Relaxed crystal structures

BaAgInSn2 (I4mm), relaxed in r2SCAN:
{"group": "I4mm", "cell": {"a": 4.946, "c": 11.736}, "sites": [["Ba", "2a", 0, 0, 0], ["Ag", "2a", 0, 0, 0.3728], ["In", "2a", 0, 0, 0.6055], ["Sn", "4b", 0, 0.5, 0.2544]]}

SrMgZnSn2 (P4/nmm), relaxed in r2SCAN:
{"group": "P4/nmm", "origin": 2, "cell": {"a": 4.705, "c": 11.755}, "sites": [["Sr", "2c", 0.25, 0.25, 0.2621], ["Mg", "2a", 0.75, 0.25, 0], ["Zn", "2c", 0.25, 0.25, 0.6311], ["Sn", "2b", 0.75, 0.25, 0.5], ["Sn", "2c", 0.25, 0.25, 0.8541]]}

Th2Cu2Sn (Cmmm), relaxed in r2SCAN:
{"group": "Cmmm", "cell": {"a": 4.434, "b": 13.905, "c": 3.72}, "sites": [["Th", "4i", 0, 0.1324, 0], ["Cu", "4j", 0, 0.2979, 0.5], ["Sn", "2c", 0.5, 0, 0.5]]}

Th2Cu2Sn (P4/mbm), relaxed in r2SCAN:
{"group": "P4/mbm", "cell": {"a": 7.219, "c": 4.371}, "sites": [["Th", "4h", 0.172, 0.672, 0.5], ["Cu", "4g", 0.3781, 0.8781, 0], ["Sn", "2a", 0, 0, 0]]}

KAgSn3 (I4mm), relaxed in r2SCAN:
{"group": "I4mm", "cell": {"a": 4.861, "c": 12.168}, "sites": [["K", "2a", 0, 0, 0], ["Ag", "2a", 0, 0, 0.3804], ["Sn", "2a", 0, 0, 0.6076], ["Sn", "4b", 0, 0.5, 0.2573]]}

BaHg2Sn2 (C2/m), relaxed in r2SCAN:
{"group": "C2/m", "cell": {"a": 12.987, "b": 5.074, "c": 10.15, "beta": 116.28}, "sites": [["Ba", "4i", 0.1822, 0, 0.2164], ["Hg", "4i", 0.1396, 0, 0.842], ["Hg", "4i", 0.3994, 0, 0.5959], ["Sn", "4i", 0.1221, 0, 0.5492], ["Sn", "4i", 0.4378, 0, 0.0912]]}

BaHg2Sn2 (P4/nmm), relaxed in r2SCAN:
{"group": "P4/nmm", "origin": 2, "cell": {"a": 5.033, "c": 11.732}, "sites": [["Ba", "2c", 0.25, 0.25, 0.2401], ["Hg", "2a", 0.75, 0.25, 0], ["Hg", "2c", 0.25, 0.25, 0.6349], ["Sn", "2b", 0.75, 0.25, 0.5], ["Sn", "2c", 0.25, 0.25, 0.8725]]}
